Relaxed point defects in C17N10Be49 (Cm)

Each is one defect in a periodic cell, named by the atoms that it adds and removes. Nearby atoms may have rearranged, and its site needn't be the most stable one. Unless it was free, the lattice is the bulk crystal's, which may come from another functional.

One N vacancy (Be147C51N29, net moment 1 μB), relaxed in r2SCAN:
227
Lattice="7.7806 -4.497 -0.0014 7.7806 4.497 -0.0014 -0.0038 0 22.0224" pbc="T T T"
Be 6.863 -2.906 0.727
Be 4.269 -1.591 0.728
Be 9.456 -1.591 0.727
Be 1.835 0.001 0.728
Be 7.021 0.001 0.726
Be 12.208 0.001 0.725
Be 4.27 1.592 0.728
Be 9.457 1.591 0.726
Be 6.863 2.906 0.727
Be 5.186 -0.003 1.804
Be 10.373 -0.003 1.803
Be 7.78 4.494 1.804
N 6.963 -3.089 2.417
N 4.37 -1.419 2.416
N 9.557 -1.419 2.416
N 1.628 -0.005 2.417
N 6.815 -0.005 2.416
N 12.002 -0.006 2.415
N 4.37 1.408 2.418
N 9.557 1.408 2.416
N 6.963 3.078 2.416
Be 8.704 -2.9 2.846
Be 6.109 -1.611 2.844
Be 11.297 -1.611 2.844
Be 3.333 -0.008 2.846
Be 8.52 -0.008 2.845
Be 13.706 -0.008 2.843
Be 6.111 1.597 2.846
Be 11.298 1.597 2.844
Be 8.703 2.887 2.844
Be 6.934 -3.045 4.161
Be 4.341 -1.47 4.161
Be 9.528 -1.47 4.162
Be 1.681 -0.01 4.165
Be 6.868 -0.01 4.163
Be 12.055 -0.01 4.163
Be 4.341 1.451 4.163
Be 9.528 1.451 4.161
Be 6.934 3.027 4.161
C 8.649 -2.996 4.763
C 6.055 -1.523 4.763
C 11.243 -1.522 4.764
C 3.436 -0.011 4.762
C 8.623 -0.01 4.762
C 13.81 -0.01 4.761
C 6.056 1.502 4.764
C 11.243 1.501 4.763
C 8.649 2.975 4.763
Be 7.777 -1.513 5.392
Be 5.177 -0.013 5.411
Be 10.364 -0.011 5.41
Be 2.59 1.488 5.394
Be 7.778 1.49 5.391
Be 12.965 1.489 5.392
Be 5.185 2.985 5.393
Be 10.372 2.983 5.392
Be 7.768 4.485 5.41
Be 8.642 -3.005 6.658
Be 6.051 -1.521 6.66
Be 11.238 -1.521 6.66
Be 3.441 -0.017 6.661
Be 8.627 -0.012 6.661
Be 13.814 -0.014 6.662
Be 6.053 1.493 6.659
Be 11.238 1.493 6.66
Be 8.643 2.974 6.657
C 7.777 -1.52 7.275
C 5.171 -0.017 7.265
C 10.356 -0.014 7.268
C 2.591 1.488 7.274
C 7.781 1.493 7.281
C 12.966 1.489 7.281
C 5.186 2.977 7.28
C 10.374 2.975 7.278
C 7.76 4.481 7.268
Be 6.91 -3.009 7.908
Be 4.319 -1.521 7.908
Be 9.501 -1.517 7.898
Be 1.708 -0.025 7.898
Be 6.905 -0.012 7.902
Be 12.087 -0.018 7.903
Be 4.322 1.484 7.899
Be 9.506 1.488 7.905
Be 6.912 2.978 7.906
Be 2.576 1.45 9.145
Be 7.77 -1.505 9.168
Be 5.175 -0.021 9.175
Be 10.353 -0.011 9.181
Be 7.777 1.478 9.182
Be 12.964 1.473 9.179
Be 5.189 2.99 9.175
Be 10.366 2.985 9.175
Be 7.757 4.475 9.184
C 1.706 -0.022 9.703
C 6.902 -0.012 9.712
C 12.075 -0.031 9.72
C 6.912 -3.002 9.83
C 4.324 -1.528 9.832
C 9.497 -1.535 9.802
C 4.319 1.479 9.803
C 9.513 1.494 9.835
C 6.911 2.971 9.838
Be 11.241 -1.502 10.323
Be 8.681 -3.109 10.406
Be 6.101 -1.418 10.429
Be 6.095 1.398 10.425
Be 11.289 1.392 10.424
Be 8.686 3.069 10.433
Be 3.326 -0.028 10.453
Be 8.524 -0.011 10.469
Be 13.693 -0.016 10.475
Be 6.887 -3.023 11.63
Be 4.313 -1.486 11.633
Be 9.48 -1.526 11.587
Be 4.271 1.452 11.583
Be 9.517 1.461 11.632
Be 6.869 3.011 11.641
N 8.581 -2.907 12.294
N 6.004 -1.587 12.303
C 3.561 -0.004 12.28
C 8.796 -0.024 12.294
C 13.942 0.006 12.296
N 5.972 1.613 12.309
N 11.187 1.617 12.315
N 8.591 2.888 12.306
Be 2.537 -1.37 12.811
Be 7.734 -1.375 12.807
Be 0.115 0.001 12.805
Be 5.297 0.021 12.801
Be 2.496 1.329 12.75
Be 7.747 1.386 12.818
Be 12.892 1.355 12.815
Be 12.892 -1.301 12.878
Be 10.547 0.037 12.876
Be 8.633 -2.94 14.116
Be 6.03 -1.526 14.11
Be 3.508 0.027 14.083
Be 8.705 0.007 14.097
Be 13.897 0.023 14.108
Be 6.029 1.561 14.116
Be 11.222 1.569 14.146
Be 8.628 2.97 14.123
Be 11.258 -1.454 14.166
C 5.178 -2.984 14.72
C 10.374 -2.964 14.672
C 2.582 -1.47 14.716
C 7.771 -1.48 14.709
C 12.978 -1.472 14.747
C 0.038 0.017 14.724
C 5.216 0.019 14.718
C 7.771 1.506 14.707
C 10.398 0.038 14.762
Be 1.754 0.023 15.335
Be 6.935 0.015 15.334
Be 6.915 -2.971 15.359
Be 4.322 -1.476 15.359
Be 9.511 -1.482 15.354
Be 12.134 0.03 15.372
Be 4.318 1.526 15.351
Be 9.501 1.521 15.37
Be 6.917 3.007 15.368
Be 7.804 -4.48 16.602
Be 5.187 -2.979 16.63
Be 10.374 -2.98 16.624
Be 2.59 -1.474 16.624
Be 7.779 -1.478 16.621
Be 12.973 -1.48 16.63
Be 5.206 0.02 16.599
Be 10.387 0.024 16.613
Be 7.777 1.508 16.628
C 6.914 -2.97 17.23
C 4.318 -1.492 17.231
C 9.506 -1.495 17.229
C 1.753 0.022 17.238
C 6.937 0.015 17.241
C 4.317 1.527 17.228
C 9.503 1.532 17.239
C 6.918 3.002 17.237
C 12.127 0.019 17.25
Be 8.626 -3.02 17.853
Be 6.033 -1.442 17.854
Be 11.221 -1.443 17.853
Be 3.509 0.017 17.851
Be 8.693 0.015 17.854
Be 13.886 0.016 17.853
Be 6.032 1.473 17.856
Be 11.219 1.479 17.857
Be 8.628 3.053 17.857
Be 6.858 -2.879 19.181
Be 4.263 -1.589 19.18
Be 9.451 -1.592 19.18
Be 1.857 0.017 19.18
Be 7.042 0.013 19.178
Be 12.231 0.016 19.174
Be 4.262 1.618 19.182
Be 9.45 1.62 19.181
Be 6.86 2.906 19.179
N 8.598 -3.069 19.587
N 6.004 -1.403 19.586
N 11.191 -1.403 19.585
N 3.56 0.013 19.588
N 8.746 0.011 19.587
N 13.935 0.013 19.587
N 6.003 1.427 19.586
N 11.191 1.429 19.588
N 8.6 3.097 19.589
Be 7.783 -4.487 20.218
Be 5.189 0.01 20.218
Be 10.376 0.01 20.215
Be 8.697 -2.901 21.296
Be 6.103 -1.583 21.297
Be 11.29 -1.582 21.295
Be 3.356 0.006 21.298
Be 8.543 0.005 21.296
Be 13.73 0.006 21.295
Be 6.104 1.596 21.296
Be 11.291 1.597 21.295
Be 8.698 2.916 21.297
C 7.779 -4.493 22.013
N 5.185 -2.994 22.012
N 10.372 -2.994 22.012
N 2.592 -1.495 22.014
N 7.779 -1.496 22.012
N 12.966 -1.496 22.011
C 5.186 0.004 22.012
C 10.373 0.004 22.011
N 7.779 1.503 22.011
